Relaxed point defects in Ni3As2O8 (P21/c)

Each is one defect in a periodic cell, named by the atoms that it adds and removes. Nearby atoms may have rearranged, and its site needn't be the most stable one. Unless it was free, the lattice is the bulk crystal's, which may come from another functional.

One O vacancy (As16Ni24O63, net moment 16 μB), relaxed in r2SCAN+U:
103
Lattice="5.8802 -9.7366 0.1997 0 -19.4732 0 17.6509 -19.4732 -9.7735" pbc="T T T"
Ni 17.705 -38.874 -9.755
O 22.194 -45.247 -9.021
O 22.173 -40.419 -9.016
O 22.123 -35.528 -9.014
O 22.168 -30.656 -9.006
As 19.126 -41.694 -8.757
As 19.133 -31.99 -8.763
As 19.122 -27.098 -8.751
O 19.086 -40.025 -8.727
As 19.105 -36.609 -8.724
O 19.06 -30.322 -8.708
O 19.052 -25.424 -8.711
O 17.785 -37.674 -8.064
O 17.793 -32.897 -8.076
O 17.772 -27.971 -8.067
O 17.776 -23.091 -8.062
O 20.369 -42.395 -7.852
O 20.344 -37.506 -7.88
O 20.37 -32.689 -7.849
O 20.368 -27.779 -7.843
Ni 16.174 -36.569 -7.455
Ni 16.097 -26.836 -7.456
Ni 16.128 -31.678 -7.439
Ni 16.156 -21.935 -7.444
Ni 13.282 -29.174 -7.178
Ni 13.273 -34.114 -7.123
Ni 13.273 -19.508 -7.114
Ni 13.272 -24.321 -7.038
O 14.949 -35.087 -6.533
O 14.925 -30.207 -6.532
O 14.907 -25.328 -6.515
O 14.935 -20.476 -6.52
O 17.533 -40.123 -6.31
O 17.556 -35.237 -6.303
O 17.52 -30.398 -6.3
O 17.512 -25.528 -6.305
O 16.246 -37.584 -5.65
O 16.25 -32.72 -5.659
O 16.241 -27.853 -5.655
O 16.247 -22.983 -5.657
As 16.185 -39.26 -5.617
As 16.178 -34.395 -5.614
As 16.163 -29.527 -5.614
As 16.172 -24.658 -5.613
O 13.158 -33.111 -5.342
O 13.159 -28.222 -5.339
O 13.153 -23.335 -5.311
O 13.149 -18.498 -5.339
Ni 11.78 -31.624 -4.799
Ni 11.777 -26.761 -4.792
Ni 11.756 -21.88 -4.776
Ni 11.762 -17.027 -4.79
O 10.396 -30.155 -4.241
O 10.395 -25.288 -4.241
O 10.376 -20.42 -4.238
O 10.376 -15.553 -4.24
As 7.357 -24.006 -3.969
As 7.365 -19.124 -3.972
As 7.355 -9.387 -3.964
O 7.285 -25.678 -3.914
O 7.298 -20.799 -3.921
O 7.292 -15.925 -3.914
As 7.349 -14.252 -3.943
O 7.285 -11.062 -3.916
O 6.007 -23.131 -3.283
O 6.01 -18.259 -3.28
O 5.994 -13.39 -3.264
O 5.999 -8.526 -3.279
O 8.598 -28.176 -3.054
O 8.598 -23.315 -3.057
O 8.6 -18.439 -3.049
O 8.594 -13.563 -3.043
Ni 10.26 -29.141 -2.471
Ni 10.256 -19.414 -2.452
Ni 10.248 -14.543 -2.471
Ni 10.251 -24.284 -2.445
Ni 7.378 -26.733 -2.096
Ni 7.393 -21.855 -2.14
Ni 7.38 -16.985 -2.123
Ni 7.376 -12.098 -2.121
O 3.16 -20.855 -1.734
O 3.155 -15.999 -1.718
O 3.163 -11.14 -1.712
O 3.161 -6.266 -1.717
O 5.749 -25.533 -1.515
O 5.764 -20.701 -1.512
O 5.746 -15.833 -1.5
O 5.76 -10.943 -1.511
O 4.443 -23.219 -0.883
O 4.491 -18.372 -0.873
O 4.476 -13.486 -0.855
O 4.48 -8.622 -0.859
As 4.398 -21.541 -0.825
As 4.391 -16.701 -0.809
As 4.422 -11.807 -0.804
As 4.413 -6.953 -0.82
O 1.375 -13.165 -0.558
O 1.383 -3.385 -0.554
O 1.377 -17.935 -0.517
O 1.391 -8.259 -0.549
Ni 0.009 -9.726 -0.003
Ni 5.803 -24.276 0.145
Ni 5.874 -14.59 0.2
